Relaxed surfaces of AgAlS2 (I-42d)

Miller indices refer to the conventional cell with roughly a = 5.7 Å, c = 10.3 Å. A slab's termination, or an adsorbate's site, needn't be the most stable one. Unless it was free, the lattice is the bulk crystal's, which may come from another functional.

A (110) slab (4 Ag, 4 Al and 8 S atoms), relaxed in RPBE with the first 8 atoms held:
16
Lattice="6.7083 0 0 -1.6332 6.5064 0 0 0 20.9843" pbc="T T F"
S -0.712 5.537 9.263
Ag 3.354 0 9.461
Al -0.817 3.253 9.461
S 3.702 2.596 9.658
S 0.348 2.596 11.326
Ag 0 0 11.524
Al 2.538 3.253 11.524
S 2.642 5.537 11.721
S 2.7 5.922 7.051
S -0.019 2.289 7.565
Ag 2.217 3.605 7.769
Al 6.143 0.142 7.976
Al 2.789 0.142 13.009
Ag 5.571 3.605 13.215
S 3.335 2.289 13.419
S -0.655 5.922 13.933

A (110) slab (4 Ag, 4 Al and 8 S atoms), relaxed in RPBE with the first 8 atoms held:
16
Lattice="6.7083 0 0 -1.6332 6.5064 0 0 0 20.9843" pbc="T T F"
S 2.7 5.922 5.801
S -0.019 2.289 6.315
Ag 2.217 3.605 6.519
Al 6.143 0.142 6.726
S -0.712 5.537 8.013
Ag 3.354 0 8.211
Al -0.817 3.253 8.211
S 3.702 2.596 8.408
S 0.366 2.566 10.059
Al 2.549 3.265 10.286
S 2.757 5.565 10.461
Ag -1.322 6.428 10.54
Al 2.917 0.134 11.786
Ag 5.635 3.57 11.986
S 3.371 2.309 12.182
S -0.425 5.818 12.847

A (110) slab with CO added as an adsorbate (4 Ag, 4 Al, 1 C, 1 O and 8 S atoms), relaxed in RPBE with the first 8 atoms held:
18
Lattice="6.7083 0 0 -1.6332 6.5064 0 0 0 20.9843" pbc="T T F"
S 2.7 5.922 5.801
S -0.019 2.289 6.315
Ag 2.217 3.605 6.519
Al 6.143 0.142 6.726
S -0.712 5.537 8.013
Ag 3.354 0 8.211
Al -0.817 3.253 8.211
S 3.702 2.596 8.408
S 0.366 2.558 10.06
Al 2.548 3.262 10.286
S 2.712 5.565 10.463
Ag -1.367 6.409 10.478
Ag 5.663 3.62 11.945
Al 3.078 0.103 12.032
S 3.396 2.349 12.197
S -0.477 5.885 12.82
C 2.475 6.045 13.861
O 2.813 5.675 14.882

A (110) slab with CO added as an adsorbate (4 Ag, 4 Al, 1 C, 1 O and 8 S atoms), relaxed in RPBE with the first 8 atoms held:
18
Lattice="6.7083 0 0 -1.6332 6.5064 0 0 0 20.9843" pbc="T T F"
S 2.7 5.922 5.801
S -0.019 2.289 6.315
Ag 2.217 3.605 6.519
Al 6.143 0.142 6.726
S -0.712 5.537 8.013
Ag 3.354 0 8.211
Al -0.817 3.253 8.211
S 3.702 2.596 8.408
S 0.35 2.61 10.09
Al 2.556 3.256 10.287
S 2.775 5.552 10.454
Ag -1.335 6.464 10.463
Al 2.892 0.129 11.719
S 3.378 2.269 12.151
Ag -0.578 3.239 12.513
S -0.456 5.757 12.728
C -0.234 2.16 14.322
O -0.118 1.886 15.425
